Relaxed structures: P42/mnm MoO2(100) on R-3m MoB2(01-12)

8 cells of MoO2(100) on 5 of MoB2(01-12), with [013] along [4-3-11]; the film is strained by +3.0% and −1.4% in the plane and −1.4% along its normal. The learned potential PET-MAD placed the film on the substrate, for up to three pairs of terminations. DFT then relaxed up to 6 Å on each side of the interface, with the rest of the substrate held and the rest of the film rigid, and the same atoms of each slab alone.

The interface (100 B, 90 Mo and 80 O atoms), relaxed in r2SCAN+rVV10:
270
Lattice="-6.0189 7.1818 0 -9.0284 -7.1818 0 0 0 38.4" pbc="T T F"
Mo -10.536 -4.598 6.778
Mo -7.527 -4.598 6.778
Mo -10.536 2.584 6.778
Mo -7.527 2.584 6.778
Mo -4.517 2.584 6.778
B -12.038 -2.973 7.034
B -9.029 -2.973 7.034
B -6.019 -2.973 7.034
B -9.029 4.209 7.034
B -6.019 4.209 7.034
B -13.545 0.439 7.5
B -10.536 0.439 7.5
B -7.526 0.439 7.5
B -4.517 0.439 7.5
B -1.507 0.439 7.5
B -10.534 -2.602 7.718
B -7.525 -2.602 7.718
B -4.515 -2.602 7.718
B -7.525 4.58 7.718
B -4.515 4.58 7.718
B -9.031 -6.006 7.761
B -12.04 1.176 7.761
B -9.031 1.176 7.761
B -6.021 1.176 7.761
B -3.012 1.176 7.761
Mo -12.037 -1.005 8.399
Mo -9.028 -1.005 8.399
Mo -6.018 -1.005 8.399
Mo -3.009 -1.005 8.399
Mo -6.018 6.177 8.399
Mo -9.03 -4.05 9.145
Mo -6.02 -4.05 9.145
Mo -9.03 3.132 9.145
Mo -6.02 3.131 9.145
Mo -3.011 3.131 9.145
B -10.534 -2.361 9.561
B -7.525 -2.361 9.561
B -4.515 -2.361 9.561
B -7.525 4.821 9.561
B -4.515 4.821 9.561
B -9.029 -6.2 9.699
B -12.038 0.982 9.699
B -9.029 0.982 9.699
B -6.019 0.981 9.699
B -3.01 0.981 9.699
B -10.535 -5.381 10.356
B -7.525 -5.381 10.356
B -12.038 -2.105 10.413
B -9.029 -2.105 10.413
B -6.019 -2.105 10.413
B -3.01 -2.105 10.413
B -10.535 1.801 10.356
B -7.525 1.801 10.356
B -4.516 1.801 10.356
B -6.019 5.077 10.413
Mo -13.542 -0.372 10.875
Mo -10.533 -0.372 10.875
Mo -7.523 -0.372 10.875
Mo -4.513 -0.372 10.875
Mo -1.504 -0.372 10.875
Mo -10.533 -3.428 11.654
Mo -7.524 -3.428 11.654
Mo -4.514 -3.428 11.654
Mo -7.524 3.754 11.654
Mo -4.514 3.754 11.654
B -12.038 -1.706 12.12
B -9.028 -1.706 12.12
B -6.019 -1.706 12.12
B -3.009 -1.706 12.12
B -6.019 5.476 12.12
B -7.524 -5.575 12.189
B -10.533 1.607 12.189
B -7.524 1.607 12.189
B -4.514 1.607 12.189
B -1.505 1.607 12.189
B -9.028 -4.76 12.881
B -6.019 -4.76 12.881
B -9.028 2.422 12.881
B -6.019 2.422 12.881
B -3.01 2.422 12.881
B -13.543 -1.447 12.95
B -10.533 -1.447 12.95
B -7.524 -1.447 12.95
B -4.514 -1.447 12.95
B -7.524 5.735 12.95
Mo -9.028 -6.907 13.417
Mo -12.038 0.275 13.417
Mo -9.028 0.275 13.417
Mo -6.019 0.275 13.417
Mo -3.009 0.275 13.417
Mo -12.037 -2.781 14.189
Mo -9.034 -2.784 14.197
Mo -6.02 -2.785 14.196
Mo -9.028 4.394 14.206
Mo -6.032 4.395 14.207
B -13.543 -1.053 14.648
B -4.509 -1.04 14.649
B -9.023 -4.958 14.695
B -1.515 -1.066 14.654
B -10.539 -1.05 14.663
B -7.519 -1.048 14.661
B -12.037 2.227 14.71
B -9.017 2.234 14.726
B -6.03 2.234 14.723
B -3.025 2.234 14.706
B -10.537 -4.154 15.344
B -7.516 -4.148 15.371
B -10.531 3.031 15.391
B -4.525 3.045 15.395
B -12.051 -0.776 15.525
B -9.025 -0.78 15.508
B -5.998 -0.789 15.52
B -3.016 -0.807 15.533
B -7.528 3.055 15.467
B -6.029 6.365 15.501
Mo -13.55 0.894 15.919
Mo -7.51 0.888 15.935
Mo -4.495 0.918 15.941
Mo -1.505 0.882 15.912
Mo -10.533 0.899 15.96
Mo -4.528 -2.162 16.639
Mo -4.509 5.054 16.648
Mo -10.542 -2.142 16.659
Mo -7.521 -2.125 16.675
Mo -7.544 5.032 16.688
B -10.564 -4.351 17.224
B -7.444 -4.293 17.233
B -10.542 2.839 17.211
B -4.567 2.896 17.234
B -6.058 6.651 17.245
B -5.99 -0.556 17.335
B -9.02 -0.518 17.326
B -9.016 -3.608 17.395
B -12.079 -0.537 17.377
B -3.008 -0.514 17.353
B -7.534 2.894 17.376
B -3.026 3.586 17.62
B -5.982 -3.527 17.848
B -10.562 -0.174 18.029
B -7.498 -0.168 18.02
B -9.13 3.655 18.037
B -6.006 3.734 17.991
B -1.495 -0.172 18.11
Mo -9.007 -5.664 18.225
B -13.62 -0.351 18.18
B -4.498 -0.582 18.271
Mo -3.03 1.52 18.334
Mo -5.948 1.422 18.353
Mo -12.021 1.544 18.374
Mo -9.047 1.473 18.399
O -9.952 -2.251 19.438
O -5.908 4.264 19.366
O -9.367 3.525 19.494
O -4.45 -1.026 19.625
O -13.919 -0.096 19.57
O -4.439 1.734 19.796
O -8.833 -4.572 19.891
O -9.151 0.762 20.229
Mo -5.069 -2.795 20.532
Mo -9.676 -6.341 20.582
Mo -10.328 -0.792 20.66
Mo -10.656 2.058 20.677
Mo -5.998 2.694 20.725
Mo -5.518 0.257 20.765
Mo -6.164 5.653 20.755
Mo -9.895 -3.351 20.932
O -10.911 -4.932 21.542
O -6.424 -1.4 21.462
O -1.619 -0.599 21.544
O -6.09 -4.118 21.567
O -11.438 -2.305 21.554
O -11.603 0.462 21.556
O -7.16 4.078 21.608
O -6.825 1.278 21.8
O -8.366 -5.909 22.031
O -3.863 -2.293 21.954
O -13.858 -1.341 22.048
O -4.603 3.11 21.972
O -4.076 0.486 22.06
O -8.574 -3.12 22.171
O -9.168 -0.59 22.155
O -9.301 2.28 22.211
Mo -7.37 -4.521 23.094
Mo -12.674 -2.698 23.092
Mo -7.714 -1.514 23.105
Mo -2.931 -0.894 23.077
Mo -13.026 0.27 23.065
Mo -8.181 0.901 23.144
Mo -3.253 2.076 23.056
Mo -8.539 3.889 23.09
O -2.043 0.775 24.046
O -6.526 -2.847 24.068
O -11.808 -1.047 24.06
O -12.074 1.658 24.145
O -7.336 2.577 24.115
O -11.349 -3.705 24.15
O -6.833 -0.128 24.182
O -7.613 5.303 24.159
O -4.62 1.706 24.438
O -8.742 -4.642 24.465
O -9.088 -1.893 24.499
O -4.265 -1.049 24.452
O -14.383 -0.098 24.45
O -9.522 0.741 24.508
O -9.884 3.504 24.47
O -5.006 4.341 24.453
Mo -9.63 -6.129 25.505
Mo -10.006 -3.436 25.505
Mo -5.116 -2.538 25.505
Mo -10.382 -0.743 25.505
Mo -5.492 0.155 25.505
Mo -10.759 1.951 25.505
Mo -5.868 2.848 25.505
Mo -6.244 5.542 25.505
O -10.851 -4.947 26.611
O -5.96 -4.05 26.611
O -11.227 -2.254 26.611
O -6.336 -1.356 26.611
O -1.446 -0.459 26.611
O -11.603 0.439 26.611
O -6.713 1.337 26.611
O -7.089 4.03 26.611
O -8.228 -5.835 26.865
O -8.604 -3.141 26.865
O -3.713 -2.244 26.865
O -13.87 -1.346 26.865
O -8.98 -0.448 26.865
O -4.09 0.45 26.865
O -9.356 2.245 26.865
O -4.466 3.143 26.865
Mo -7.358 -4.326 27.887
Mo -12.624 -2.531 27.887
Mo -7.734 -1.633 27.887
Mo -2.844 -0.735 27.887
Mo -13 0.163 27.887
Mo -8.11 1.06 27.887
Mo -3.22 1.958 27.887
Mo -8.486 3.753 27.887
O -11.428 -3.716 29.081
O -6.538 -2.818 29.081
O -11.804 -1.023 29.081
O -6.914 -0.125 29.081
O -2.023 0.773 29.081
O -12.18 1.67 29.081
O -7.29 2.568 29.081
O -7.666 5.261 29.081
O -8.72 -4.613 29.38
O -9.096 -1.92 29.38
O -4.206 -1.022 29.38
O -14.363 -0.125 29.38
O -9.472 0.773 29.38
O -4.582 1.671 29.38
O -9.848 3.466 29.38
O -4.958 4.364 29.38
Mo -9.655 -6.139 30.273
Mo -10.031 -3.446 30.273
Mo -5.141 -2.548 30.273
Mo -10.408 -0.752 30.273
Mo -5.517 0.145 30.273
Mo -10.784 1.941 30.273
Mo -5.893 2.838 30.273
Mo -6.27 5.532 30.273
O -9.959 -4.803 31.612
O -5.068 -3.905 31.612
O -10.335 -2.11 31.612
O -5.444 -1.212 31.612
O -0.554 -0.314 31.612
O -10.711 0.583 31.612
O -5.821 1.481 31.612
O -6.197 4.174 31.612

The strained slab of P42/mnm MoO2(100) alone (40 Mo and 80 O atoms), relaxed in r2SCAN+rVV10:
120
Lattice="-6.0189 7.1818 0 -9.0284 -7.1818 0 0 0 25.6" pbc="T T F"
O -9.944 -2.143 6.744
O -5.43 1.447 6.744
O -10.696 3.243 6.744
O -6.181 6.834 6.744
O -9.549 -4.787 6.75
O -5.034 -1.196 6.75
O -10.3 0.6 6.751
O -5.786 4.191 6.75
Mo -9.691 -6.198 8.052
Mo -9.968 -3.485 8.108
Mo -5.177 -2.607 8.052
Mo -10.443 -0.812 8.052
Mo -5.454 0.106 8.108
Mo -10.72 1.901 8.108
Mo -5.929 2.779 8.052
Mo -6.206 5.492 8.108
O -6.155 -4.178 8.835
O -11.422 -2.382 8.835
O -6.543 -1.397 8.821
O -1.641 -0.587 8.835
O -11.81 0.399 8.82
O -6.908 1.209 8.835
O -2.029 2.194 8.821
O -7.296 3.99 8.821
O -8.365 -5.938 9.289
O -8.586 -3.213 9.349
O -3.851 -2.347 9.289
O -13.853 -1.417 9.349
O -9.118 -0.551 9.289
O -4.072 0.378 9.349
O -9.339 2.174 9.349
O -4.604 3.04 9.289
Mo -7.404 -4.548 10.433
Mo -12.671 -2.753 10.433
Mo -7.798 -1.574 10.432
Mo -2.89 -0.957 10.433
Mo -13.065 0.222 10.432
Mo -8.157 0.838 10.433
Mo -3.284 2.017 10.432
Mo -8.55 3.813 10.432
O -6.562 -2.892 11.379
O -11.829 -1.097 11.379
O -2.048 0.699 11.379
O -7.315 2.494 11.379
O -11.359 -3.777 11.48
O -6.845 -0.186 11.48
O -12.111 1.609 11.48
O -7.597 5.2 11.48
O -8.777 -4.696 11.766
O -9.151 -1.956 11.755
O -4.263 -1.105 11.766
O -14.418 -0.16 11.755
O -9.529 0.69 11.766
O -4.637 1.635 11.755
O -9.904 3.43 11.755
O -5.015 4.281 11.766
Mo -9.64 -6.185 12.833
Mo -10.016 -3.491 12.833
Mo -5.126 -2.594 12.833
Mo -10.393 -0.798 12.833
Mo -5.502 0.1 12.833
Mo -10.769 1.895 12.833
Mo -5.878 2.793 12.833
Mo -6.255 5.486 12.833
O -5.971 -4.105 13.939
O -11.237 -2.31 13.939
O -6.347 -1.412 13.939
O -1.456 -0.514 13.939
O -11.613 0.384 13.939
O -6.723 1.281 13.939
O -1.832 2.179 13.939
O -7.099 3.974 13.939
O -8.238 -5.89 14.193
O -8.614 -3.197 14.193
O -3.724 -2.299 14.193
O -8.99 -0.504 14.193
O -4.1 0.394 14.193
O -9.366 2.189 14.193
O -4.476 3.087 14.193
O -4.852 5.78 14.193
Mo -7.368 -4.382 15.215
Mo -12.635 -2.586 15.215
Mo -7.744 -1.689 15.215
Mo -2.854 -0.791 15.215
Mo -13.011 0.107 15.215
Mo -8.12 1.004 15.215
Mo -3.23 1.902 15.215
Mo -8.496 3.698 15.215
O -11.438 -3.772 16.409
O -6.548 -2.874 16.409
O -11.815 -1.079 16.409
O -6.924 -0.181 16.409
O -2.034 0.717 16.409
O -12.191 1.615 16.409
O -7.3 2.512 16.409
O -7.676 5.206 16.409
O -8.73 -4.669 16.708
O -9.106 -1.976 16.708
O -4.216 -1.078 16.708
O -14.373 -0.181 16.708
O -9.482 0.717 16.708
O -4.592 1.615 16.708
O -9.859 3.41 16.708
O -4.968 4.308 16.708
Mo -9.665 -6.194 17.601
Mo -10.042 -3.501 17.601
Mo -5.151 -2.604 17.601
Mo -10.418 -0.808 17.601
Mo -5.527 0.09 17.601
Mo -10.794 1.885 17.601
Mo -5.904 2.783 17.601
Mo -6.28 5.476 17.601
O -9.969 -4.859 18.94
O -5.078 -3.961 18.94
O -10.345 -2.166 18.94
O -5.455 -1.268 18.94
O -0.564 -0.37 18.94
O -10.721 0.528 18.94
O -5.831 1.425 18.94
O -6.207 4.119 18.94
